Relaxed crystal structures

AgAu2I3 (C2221), relaxed in r2SCAN+rVV10:
{"group": "C222_1", "cell": {"a": 20.497, "b": 6.726, "c": 5.725}, "sites": [["Ag", "4a", 0.0322, 0, 0], ["I", "4b", 0, 0.6815, 0.25], ["I", "8c", 0.143, 0.2557, 0.2595], ["Au", "8c", 0.2511, 0.2336, 0.504]]}

LiAu2I3 (C2221), relaxed in r2SCAN+rVV10:
{"group": "C222_1", "cell": {"a": 20.236, "b": 6.718, "c": 5.684}, "sites": [["Li", "4a", 0.0624, 0, 0], ["I", "4b", 0, 0.7314, 0.25], ["I", "8c", 0.1414, 0.2752, 0.2667], ["Au", "8c", 0.2511, 0.2247, 0.5085]]}

LiAu2I3 (Fmmm), relaxed in r2SCAN+rVV10:
{"group": "Fmmm", "cell": {"a": 5.749, "b": 5.968, "c": 22.086}, "sites": [["Li", "4a", 0, 0, 0], ["I", "4b", 0, 0, 0.5], ["I", "8i", 0, 0, 0.1497], ["Au", "8d", 0.25, 0, 0.25]]}

Cs2I3Br (C2/m), relaxed in r2SCAN+rVV10:
{"group": "C2/m", "cell": {"a": 10.276, "b": 6.27, "c": 8.274, "beta": 101.11}, "sites": [["Br", "2a", 0, 0, 0], ["Cs", "4i", 0.3528, 0, 0.1722], ["I", "2c", 0, 0, 0.5], ["I", "4i", 0.7212, 0, 0.3374]]}

CsI3Cl2 (Amm2), relaxed in r2SCAN+rVV10:
{"group": "Amm2", "cell": {"a": 12.271, "b": 6.376, "c": 5.985}, "sites": [["I", "2a", 0, 0, 0], ["I", "4c", 0.1846, 0, 0.2921], ["Cl", "4c", 0.3599, 0, 0.543], ["Cs", "2b", 0.5, 0, 0.042]]}

KI3Cl2 (Cmcm), relaxed in r2SCAN+rVV10:
{"group": "Cmcm", "cell": {"a": 4.81, "b": 7.764, "c": 24.669}, "sites": [["K", "4a", 0, 0, 0], ["Cl", "8f", 0, 0.3496, 0.061], ["I", "8f", 0, 0.1819, 0.154], ["I", "4c", 0, 0.9766, 0.25]]}

RbI3Cl2 (P21/m), relaxed in r2SCAN+rVV10:
{"group": "P2_1/m", "cell": {"a": 4.513, "b": 23.357, "c": 5.378, "beta": 127.18}, "sites": [["Rb", "2a", 0, 0, 0], ["Cl", "4f", 0.2197, 0.0705, 0.613], ["I", "4f", 0.2357, 0.1573, 0.3106], ["I", "2e", 0.2415, 0.25, 0.966]]}

KI3Br2 (P21/m), relaxed in r2SCAN:
{"group": "P2_1/m", "cell": {"a": 5.394, "b": 23.643, "c": 5.323, "beta": 126.9}, "sites": [["K", "2a", 0, 0, 0], ["Br", "4f", 0.3337, 0.0602, 0.6991], ["I", "4f", 0.2914, 0.1549, 0.37], ["I", "2e", 0.2498, 0.25, 1.0059]]}

KI3Cl2 (P21/m), relaxed in r2SCAN:
{"group": "P2_1/m", "cell": {"a": 4.804, "b": 23.901, "c": 5.053, "beta": 123.71}, "sites": [["K", "2a", 0, 0, 0], ["Cl", "4f", 0.3123, 0.0603, 0.6657], ["I", "4f", 0.3153, 0.1537, 0.3892], ["I", "2e", 0.3137, 0.25, 0.0514]]}

KI3Cl2 (P21/m), relaxed in r2SCAN+rVV10:
{"group": "P2_1/m", "cell": {"a": 4.481, "b": 23.63, "c": 5.048, "beta": 125.13}, "sites": [["K", "2a", 0, 0, 0], ["Cl", "4f", 0.2739, 0.0646, 0.6405], ["I", "4f", 0.2886, 0.1554, 0.3442], ["I", "2e", 0.2936, 0.25, 0.9952]]}

KI3Cl2 (C2), relaxed in r2SCAN+rVV10:
{"group": "C2", "cell": {"a": 7.346, "b": 5.031, "c": 12.032, "beta": 100.28}, "sites": [["K", "2a", 0, 0, 0], ["Cl", "4c", 0.8994, 0.499, 0.1292], ["I", "4c", 0.9462, 0.1955, 0.3109], ["I", "2b", 0, 0.8437, 0.5]]}

KI3Cl2 (P2/c), relaxed in r2SCAN+rVV10:
{"group": "P2/c", "cell": {"a": 12.873, "b": 4.213, "c": 7.864, "beta": 98.6}, "sites": [["K", "2e", 0, 0.0119, 0.25], ["Cl", "4g", 0.124, 0.5311, 0.0398], ["I", "4g", 0.3107, 0.7845, 0.1491], ["I", "2f", 0.5, 0.1359, 0.25]]}
